Relaxed structures from a DFT study of H2Se adsorbed on α-cristobalite SiO2(101) with 2.4 OSiMe3 and 2.4 OH per nm²

They can include metastable forms and reference structures, such as a clean host or a free molecule. Learned potentials proposed many of the starting structures, and made any amorphous part.

A slab (C12H50O64SeSi36), relaxed in r2SCAN+rVV10 with the first 40 atoms held:
163
Lattice="12.8567 0 0 -2.0524 12.6918 0 0 0 29" pbc="T T F"
H 7.08 2.814 5
H 3.353 5.987 5
H -0.375 9.16 5
H 8.755 12.333 5
H 1.73 0.184 5.474
H 10.859 3.357 5.474
H 7.132 6.53 5.474
H 3.405 9.703 5.474
O 5.86 1.102 6.332
O 2.133 4.275 6.332
O 11.262 7.448 6.332
O 7.535 10.621 6.332
Si 6.589 2.542 6.355
Si 2.862 5.715 6.355
Si -0.866 8.888 6.355
Si 8.264 12.061 6.355
Si 2.254 0.294 6.843
O 9.267 0.518 6.773
Si 11.383 3.467 6.843
O 5.539 3.691 6.773
Si 7.656 6.64 6.843
O 1.812 6.864 6.773
Si 3.929 9.813 6.843
O 10.941 10.037 6.773
O 0 2.816 6.898
O 9.129 5.989 6.898
O 5.402 9.162 6.898
O 1.675 12.335 6.898
Si 5.232 0.017 7.345
O 2.383 1.84 7.29
Si 1.505 3.19 7.345
O 11.512 5.013 7.29
Si 10.634 6.363 7.345
O 7.785 8.186 7.29
Si 6.907 9.536 7.345
O 4.058 11.358 7.29
O 7.806 2.577 7.414
O 4.078 5.75 7.414
O 0.351 8.923 7.414
O 9.48 12.096 7.414
Si 9.103 1.723 7.831
Si 5.377 4.892 7.847
Si 1.648 8.067 7.838
O 10.411 2.671 7.867
O 6.681 5.846 7.865
O 2.956 9.015 7.866
Si 10.779 11.234 7.853
O -0.776 12.193 7.866
O 5.265 0.624 8.84
O 1.538 3.817 8.84
O 10.677 7.003 8.829
O 6.932 10.156 8.846
O 8.87 1.123 9.304
O 5.189 4.298 9.336
O 1.424 7.464 9.314
O 10.606 10.63 9.343
O 9.564 5.106 10.221
Si 4.812 0.226 10.34
O 0.459 1.93 10.276
Si 1.11 3.409 10.343
Si 10.226 6.579 10.319
O 5.811 8.271 10.258
Si 6.473 9.744 10.34
O 2.087 11.449 10.297
O 11.082 0.584 10.642
Si 9.589 1.183 10.741
O 3.611 6.9 10.688
O 7.36 3.768 10.775
Si 5.856 4.352 10.808
Si 2.127 7.53 10.763
Si -1.625 10.69 10.835
O 3.729 1.3 10.861
O 0.003 4.435 10.924
O 9.126 7.62 10.879
O -0.124 10.101 10.876
O 5.381 10.782 10.926
O 6.093 0.288 11.319
Si 12.538 0.912 11.259
O 9.705 2.7 11.295
O 2.374 3.471 11.341
Si 8.869 4.082 11.265
O 11.493 6.622 11.314
Si 5.079 7.242 11.271
O 2.243 9.046 11.305
O 5.935 5.875 11.363
O 7.726 9.774 11.356
Si 1.393 10.429 11.351
O -1.561 12.216 11.374
O 8.712 0.289 11.742
O 4.963 3.461 11.807
O 1.238 6.65 11.774
O 10.305 9.806 11.825
Si 5.297 12.114 11.848
Si 3.615 2.565 11.858
Si -0.107 5.759 11.851
Si 8.97 8.886 11.876
O 12.442 1.513 12.77
O 8.948 4.666 12.774
O 5.024 7.838 12.781
O 1.498 11.026 12.844
H 12.064 2.389 12.898
H 4.591 8.686 12.919
H 8.416 5.437 12.994
H 0.715 11.306 13.345
O 3.369 2.062 13.36
O -0.311 5.351 13.393
O 8.73 8.371 13.374
O 5.134 11.744 13.403
H 7.623 2.2 13.603
H -0.08 8.452 13.613
H 11.072 8.086 13.914
H 5.956 1.766 13.984
H 10.893 10.686 14.002
H 6.722 6.094 14.094
H 0.31 0.068 14.197
H 9.881 0.576 14.235
H 6.353 9.878 14.21
H 3.829 5.001 14.264
C -0.782 8.023 14.335
C 6.981 1.741 14.359
H 0.904 3.593 14.454
Si 7.535 0.001 14.735
H 2.146 6.811 14.662
H 5.216 4.033 14.758
Si -0.262 6.292 14.772
Si 7.986 8.102 14.834
Si 3.175 2.679 14.888
C 7.387 6.34 14.928
Se -1.203 11.578 14.882
C 9.376 0.04 15.042
C 4.17 4.252 14.983
H 8.178 5.593 15
C 6.534 9.237 15.072
H 7.776 11.743 15.119
H 0.829 1.981 15.162
C 1.359 2.934 15.194
H -0.748 8.647 15.232
H 7.035 2.372 15.251
H 5.623 8.665 15.255
C 1.469 6.441 15.437
H 10.444 5.391 15.579
H 1.877 5.513 15.829
H 6.779 6.245 15.832
H 3.422 0.431 15.879
H 6.709 9.88 15.935
H 3.493 11.81 15.879
H 9.588 0.575 15.973
H 4.128 4.705 15.977
C 11.461 5.439 15.975
C 3.788 1.432 16.12
H 11.798 4.413 16.138
H 4.875 1.389 16.162
H 1.195 3.365 16.185
H 1.471 7.177 16.247
H 10.057 7.75 16.185
C 9.209 8.432 16.197
H 9.591 9.455 16.151
C 4.538 11.954 16.157
H 4.941 10.984 16.445
H 11.429 5.941 16.944
H 4.567 12.604 17.035
H 3.425 1.686 17.119
H 8.699 8.314 17.158

A slab (C12H50O64SeSi36), relaxed in r2SCAN+rVV10 with the first 40 atoms held:
163
Lattice="12.8567 0 0 -2.0524 12.6918 0 0 0 29" pbc="T T F"
H 7.08 2.814 5
H 3.353 5.987 5
H -0.375 9.16 5
H 8.755 12.333 5
H 1.73 0.184 5.474
H 10.859 3.357 5.474
H 7.132 6.53 5.474
H 3.405 9.703 5.474
O 5.86 1.102 6.332
O 2.133 4.275 6.332
O 11.262 7.448 6.332
O 7.535 10.621 6.332
Si 6.589 2.542 6.355
Si 2.862 5.715 6.355
Si -0.866 8.888 6.355
Si 8.264 12.061 6.355
Si 2.254 0.294 6.843
O 9.267 0.518 6.773
Si 11.383 3.467 6.843
O 5.539 3.691 6.773
Si 7.656 6.64 6.843
O 1.812 6.864 6.773
Si 3.929 9.813 6.843
O 10.941 10.037 6.773
O 0 2.816 6.898
O 9.129 5.989 6.898
O 5.402 9.162 6.898
O 1.675 12.335 6.898
Si 5.232 0.017 7.345
O 2.383 1.84 7.29
Si 1.505 3.19 7.345
O 11.512 5.013 7.29
Si 10.634 6.363 7.345
O 7.785 8.186 7.29
Si 6.907 9.536 7.345
O 4.058 11.358 7.29
O 7.806 2.577 7.414
O 4.078 5.75 7.414
O 0.351 8.923 7.414
O 9.48 12.096 7.414
Si 9.103 1.723 7.832
Si 5.377 4.892 7.848
Si 1.648 8.067 7.838
O 10.411 2.67 7.867
O 6.681 5.846 7.865
O 2.956 9.015 7.866
Si 10.779 11.235 7.853
O -0.775 12.192 7.866
O 5.265 0.624 8.841
O 1.537 3.817 8.841
O 10.675 7.003 8.829
O 6.935 10.156 8.845
O 8.868 1.125 9.305
O 5.189 4.297 9.336
O 1.425 7.463 9.314
O 10.607 10.63 9.344
O 9.575 5.097 10.218
Si 4.819 0.22 10.341
O 0.472 1.921 10.275
Si 1.117 3.402 10.344
Si 10.232 6.572 10.318
O 5.821 8.263 10.251
Si 6.479 9.736 10.338
O 2.097 11.442 10.297
O 11.086 0.588 10.632
Si 9.591 1.179 10.741
O 3.617 6.899 10.682
O 7.365 3.767 10.768
Si 5.86 4.348 10.807
Si 2.132 7.524 10.761
Si -1.623 10.687 10.835
O 3.736 1.289 10.871
O 0.007 4.42 10.935
O 9.131 7.606 10.888
O -0.12 10.103 10.872
O 5.385 10.769 10.927
O 6.105 0.282 11.315
Si 12.54 0.91 11.257
O 9.701 2.693 11.305
O 2.385 3.466 11.337
Si 8.872 4.078 11.264
O 11.504 6.616 11.307
Si 5.085 7.239 11.267
O 2.243 9.039 11.308
Si 1.398 10.424 11.35
O 5.938 5.87 11.364
O 7.733 9.766 11.353
O -1.565 12.211 11.38
O 8.722 0.274 11.74
O 4.972 3.452 11.805
O 1.248 6.637 11.771
O 10.311 9.797 11.823
Si 5.304 12.103 11.846
Si 3.622 2.559 11.861
Si -0.1 5.752 11.851
Si 8.976 8.879 11.878
O 12.437 1.518 12.764
O 8.946 4.672 12.77
O 5.029 7.841 12.774
O 1.503 11.016 12.845
H 12.054 2.394 12.881
H 4.612 8.699 12.904
H 8.432 5.458 12.975
H 0.724 11.329 13.334
O 3.374 2.064 13.365
O -0.31 5.357 13.396
O 8.733 8.37 13.378
O 5.139 11.731 13.4
H 7.622 2.181 13.595
H -0.073 8.462 13.595
H 11.081 8.099 13.91
H 5.954 1.755 13.978
H 10.911 10.697 13.984
H 6.737 6.085 14.134
H 0.296 0.08 14.199
H 9.884 0.524 14.24
H 6.366 9.877 14.232
H 3.847 5.006 14.252
C -0.77 8.036 14.323
C 6.978 1.728 14.353
H 0.913 3.606 14.451
H 2.159 6.82 14.634
Si 5.474 12.68 14.736
H 5.23 4.035 14.753
Si -0.249 6.307 14.768
Si 8.002 8.1 14.844
Si 3.183 2.691 14.889
C 7.422 6.333 14.95
Se -1.198 11.591 14.872
C 4.185 4.26 14.976
H 8.22 5.59 14.996
C 9.364 0.025 15.061
C 6.535 9.217 15.082
H 0.838 1.997 15.165
H 7.034 2.364 15.242
C 1.368 2.951 15.194
H 5.625 8.635 15.234
H -0.73 8.665 15.216
H 7.755 11.728 15.183
C 1.488 6.458 15.418
H 10.462 5.419 15.603
H 1.896 5.532 15.813
H 3.413 0.452 15.906
H 6.841 6.232 15.871
H 3.47 11.808 15.86
H 9.571 0.594 15.973
H 4.144 4.719 15.967
C 11.483 5.467 15.987
H 6.689 9.842 15.963
C 3.795 1.451 16.13
H 9.593 9.485 16.144
C 4.515 11.936 16.145
H 4.881 1.395 16.162
H 1.204 3.386 16.183
H 11.818 4.441 16.154
H 1.498 7.2 16.222
H 10.083 7.787 16.192
C 9.225 8.456 16.199
H 4.905 10.957 16.42
H 11.463 5.975 16.953
H 4.547 12.572 17.033
H 3.444 1.723 17.13
H 8.72 8.34 17.163

A slab (C12H50O64SeSi36), relaxed in r2SCAN+rVV10 with the first 40 atoms held:
163
Lattice="12.8567 0 0 -2.0524 12.6918 0 0 0 29" pbc="T T F"
H 7.08 2.814 5
H 3.353 5.987 5
H -0.375 9.16 5
H 8.755 12.333 5
H 1.73 0.184 5.474
H 10.859 3.357 5.474
H 7.132 6.53 5.474
H 3.405 9.703 5.474
O 5.86 1.102 6.332
O 2.133 4.275 6.332
O 11.262 7.448 6.332
O 7.535 10.621 6.332
Si 6.589 2.542 6.355
Si 2.862 5.715 6.355
Si -0.866 8.888 6.355
Si 8.264 12.061 6.355
Si 2.254 0.294 6.843
O 9.267 0.518 6.773
Si 11.383 3.467 6.843
O 5.539 3.691 6.773
Si 7.656 6.64 6.843
O 1.812 6.864 6.773
Si 3.929 9.813 6.843
O 10.941 10.037 6.773
O 0 2.816 6.898
O 9.129 5.989 6.898
O 5.402 9.162 6.898
O 1.675 12.335 6.898
Si 5.232 0.017 7.345
O 2.383 1.84 7.29
Si 1.505 3.19 7.345
O 11.512 5.013 7.29
Si 10.634 6.363 7.345
O 7.785 8.186 7.29
Si 6.907 9.536 7.345
O 4.058 11.358 7.29
O 7.806 2.577 7.414
O 4.078 5.75 7.414
O 0.351 8.923 7.414
O 9.48 12.096 7.414
Si 9.105 1.72 7.841
Si 5.375 4.892 7.845
Si 1.648 8.07 7.834
O 10.408 2.674 7.866
O 6.682 5.843 7.866
O 2.958 9.015 7.865
Si 10.777 11.234 7.851
O -0.775 12.19 7.865
O 5.286 0.639 8.837
O 10.685 7 8.828
O 6.966 10.154 8.839
O 1.489 3.792 8.86
O 8.909 1.111 9.319
O 5.162 4.302 9.331
O 1.419 7.49 9.316
O 10.582 10.617 9.33
O 9.616 5.082 10.233
O 5.895 8.221 10.232
O 2.083 11.421 10.197
Si 4.822 0.189 10.315
Si 10.255 6.566 10.319
Si 6.519 9.709 10.323
O 0.449 1.914 10.352
Si 1.102 3.388 10.385
O 3.638 6.943 10.625
O 7.365 3.788 10.697
Si 2.149 7.545 10.749
O 11.081 0.574 10.764
Si 9.581 1.16 10.784
Si 5.852 4.335 10.791
O -0.111 10.057 10.774
Si -1.61 10.662 10.805
O 3.725 1.226 10.882
O 9.142 7.589 10.884
O 5.393 10.727 10.874
O 0.033 4.415 11.045
Si 5.101 7.238 11.245
O 6.077 0.201 11.33
Si 12.564 0.87 11.347
O 9.647 2.679 11.34
O 2.419 3.445 11.321
Si 8.854 4.079 11.25
O 11.53 6.623 11.303
O 2.238 9.052 11.341
Si 1.385 10.426 11.271
O -1.499 12.183 11.334
O 5.9 5.842 11.387
O 7.759 9.763 11.351
O 8.681 0.248 11.758
Si 3.639 2.523 11.844
O 5.006 3.385 11.777
O 1.294 6.633 11.754
O 10.338 9.778 11.806
Si 5.295 12.028 11.831
Si -0.075 5.788 11.893
Si 9.003 8.87 11.87
O 5.011 7.867 12.736
O 8.854 4.69 12.756
H 4.655 8.755 12.845
O 1.426 11.078 12.758
O 12.566 1.392 12.872
H 8.461 5.556 12.902
H 1.029 11.946 12.881
H 11.83 1.906 13.244
H 0.07 8.662 13.217
O 3.405 2.019 13.353
O 8.743 8.333 13.355
O 5.123 11.545 13.355
O -0.276 5.579 13.485
H 7.591 1.908 13.722
H 11.316 8.391 13.867
H 5.884 1.556 13.986
H 2.499 6.938 14.122
C -0.479 8.367 14.112
H 4.111 4.952 14.184
C 6.878 1.473 14.428
H 1.057 3.79 14.356
H 11.157 4.123 14.402
H 6.32 9.68 14.53
H 7.724 12.598 14.575
H 5.41 3.887 14.714
Si 0.088 6.696 14.691
Se 10.351 2.975 14.833
Si 5.271 12.392 14.786
Si 3.25 2.714 14.86
C 4.384 4.194 14.923
H 7.432 5.887 14.922
Si 8.279 8.207 14.94
H -0.287 9.133 14.868
C 1.916 6.758 15.027
H 5.82 8.061 15.004
H 0.885 2.195 15.075
C 1.46 3.123 15.119
H 9.188 5.87 15.106
C 6.552 8.846 15.193
H 6.908 2.085 15.332
C 8.278 6.401 15.389
C 7.037 12.338 15.385
H 2.279 5.841 15.491
H 9.646 10.176 15.574
H 3.097 11.544 15.574
H 2.119 7.581 15.719
H 11.407 2.548 15.759
H 7.329 11.366 15.78
H 4.367 4.671 15.906
H 3.178 0.515 15.98
C 9.48 9.177 15.985
C 4.114 11.549 15.971
C 3.717 1.452 16.143
H 1.301 3.581 16.099
H 10.45 8.686 16.063
H 4.421 10.51 16.111
H 9.226 0.381 16.184
H 4.782 1.23 16.159
C -0.778 6.16 16.25
H 10.992 6.152 16.165
H 6.432 9.187 16.225
H 8.156 6.286 16.47
H -0.461 5.162 16.556
H 9.084 9.294 16.997
H 4.096 12.03 16.951
H 3.437 1.821 17.133
H -0.513 6.851 17.056

A slab (C12H50O64SeSi36), relaxed in r2SCAN+rVV10 with the first 40 atoms held:
163
Lattice="12.8567 0 0 -2.0524 12.6918 0 0 0 29" pbc="T T F"
H 7.08 2.814 5
H 3.353 5.987 5
H -0.375 9.16 5
H 8.755 12.333 5
H 1.73 0.184 5.474
H 10.859 3.357 5.474
H 7.132 6.53 5.474
H 3.405 9.703 5.474
O 5.86 1.102 6.332
O 2.133 4.275 6.332
O 11.262 7.448 6.332
O 7.535 10.621 6.332
Si 6.589 2.542 6.355
Si 2.862 5.715 6.355
Si -0.866 8.888 6.355
Si 8.264 12.061 6.355
Si 2.254 0.294 6.843
O 9.267 0.518 6.773
Si 11.383 3.467 6.843
O 5.539 3.691 6.773
Si 7.656 6.64 6.843
O 1.812 6.864 6.773
Si 3.929 9.813 6.843
O 10.941 10.037 6.773
O 0 2.816 6.898
O 9.129 5.989 6.898
O 5.402 9.162 6.898
O 1.675 12.335 6.898
Si 5.232 0.017 7.345
O 2.383 1.84 7.29
Si 1.505 3.19 7.345
O 11.512 5.013 7.29
Si 10.634 6.363 7.345
O 7.785 8.186 7.29
Si 6.907 9.536 7.345
O 4.058 11.358 7.29
O 7.806 2.577 7.414
O 4.078 5.75 7.414
O 0.351 8.923 7.414
O 9.48 12.096 7.414
Si 9.106 1.72 7.843
Si 5.374 4.892 7.844
Si 1.648 8.071 7.833
Si 10.777 11.233 7.85
O 10.409 2.675 7.866
O 6.682 5.841 7.867
O 2.958 9.015 7.865
O -0.775 12.189 7.865
O 5.286 0.64 8.837
O 10.686 6.994 8.831
O 6.968 10.154 8.839
O 1.489 3.795 8.86
O 8.923 1.121 9.328
O 5.149 4.302 9.327
O 1.421 7.489 9.315
O 10.579 10.61 9.325
O 9.633 5.067 10.244
O 5.913 8.207 10.227
O 2.088 11.412 10.188
Si 4.824 0.181 10.314
O 0.46 1.909 10.344
Si 10.266 6.555 10.324
Si 6.527 9.699 10.322
Si 1.111 3.385 10.385
O 3.647 6.947 10.616
O 7.363 3.786 10.658
Si 2.157 7.542 10.745
O 11.086 0.595 10.799
Si 9.581 1.164 10.802
Si 5.85 4.328 10.781
O -0.107 10.049 10.761
Si -1.606 10.655 10.797
O 3.728 1.213 10.891
O 9.15 7.574 10.892
O 5.395 10.708 10.875
O 0.042 4.404 11.057
Si 8.837 4.08 11.249
Si 5.109 7.233 11.24
O 6.082 0.187 11.325
O 2.433 3.44 11.314
O 11.543 6.616 11.304
O 2.241 9.048 11.34
O 7.77 9.756 11.345
Si 1.386 10.421 11.263
O -1.493 12.176 11.319
Si 12.584 0.871 11.352
O 9.617 2.676 11.384
O 5.899 5.832 11.386
O 1.308 6.623 11.747
O 8.683 0.229 11.757
Si 3.646 2.516 11.846
O 5.018 3.37 11.772
O 10.347 9.77 11.802
Si 5.296 12.011 11.829
Si -0.062 5.783 11.898
Si 9.012 8.862 11.87
O 8.78 4.717 12.745
O 5.021 7.865 12.73
O 1.422 11.079 12.747
H 8.397 5.595 12.847
H 4.664 8.753 12.839
O -0.215 1.391 12.874
H 1.014 11.943 12.868
H 0.069 8.665 13.174
H 11.913 1.859 13.316
O 3.41 2.021 13.357
O 8.749 8.33 13.355
O 5.12 11.527 13.353
O -0.254 5.591 13.495
H 7.596 1.877 13.697
H 11.338 8.394 13.873
H 5.896 1.547 14.004
H 2.543 6.941 14.064
C -0.451 8.381 14.09
H 4.142 4.942 14.197
C 6.897 1.455 14.426
H 9.397 3.175 14.426
H 1.081 3.797 14.358
H 11.259 4.112 14.461
H 7.734 12.591 14.546
H 6.319 9.622 14.573
H 5.433 3.866 14.725
Si 0.137 6.723 14.681
H -0.244 9.161 14.827
Si 5.285 12.371 14.782
Si 3.262 2.71 14.867
C 4.408 4.18 14.934
H 7.566 5.856 15.015
C 1.971 6.787 14.98
H 5.87 7.979 15.008
Si 8.326 8.21 14.952
H 0.888 2.225 15.128
Se 10.684 2.906 15.07
C 1.478 3.144 15.136
H 9.328 5.92 15.068
C 6.577 8.783 15.219
H 6.949 2.072 15.328
C 8.419 6.41 15.419
C 7.056 12.312 15.358
H 2.338 5.881 15.463
H 9.659 10.226 15.512
H 2.187 7.627 15.648
H 3.118 11.526 15.595
H 7.354 11.331 15.725
H 4.394 4.654 15.918
H 3.179 0.503 15.968
C 9.508 9.24 15.96
C 4.139 11.536 15.982
C 3.723 1.435 16.14
H 1.34 3.631 16.104
H 10.486 8.768 16.055
H 4.45 10.499 16.126
H 9.259 0.334 16.173
H 4.787 1.209 16.155
H 11.081 6.21 16.219
C -0.688 6.222 16.272
H 6.443 9.096 16.257
H 8.382 6.299 16.507
H -0.362 5.234 16.604
H -0.402 6.939 17.047
H 9.111 9.389 16.967
H 4.13 12.024 16.959
H 3.443 1.797 17.133
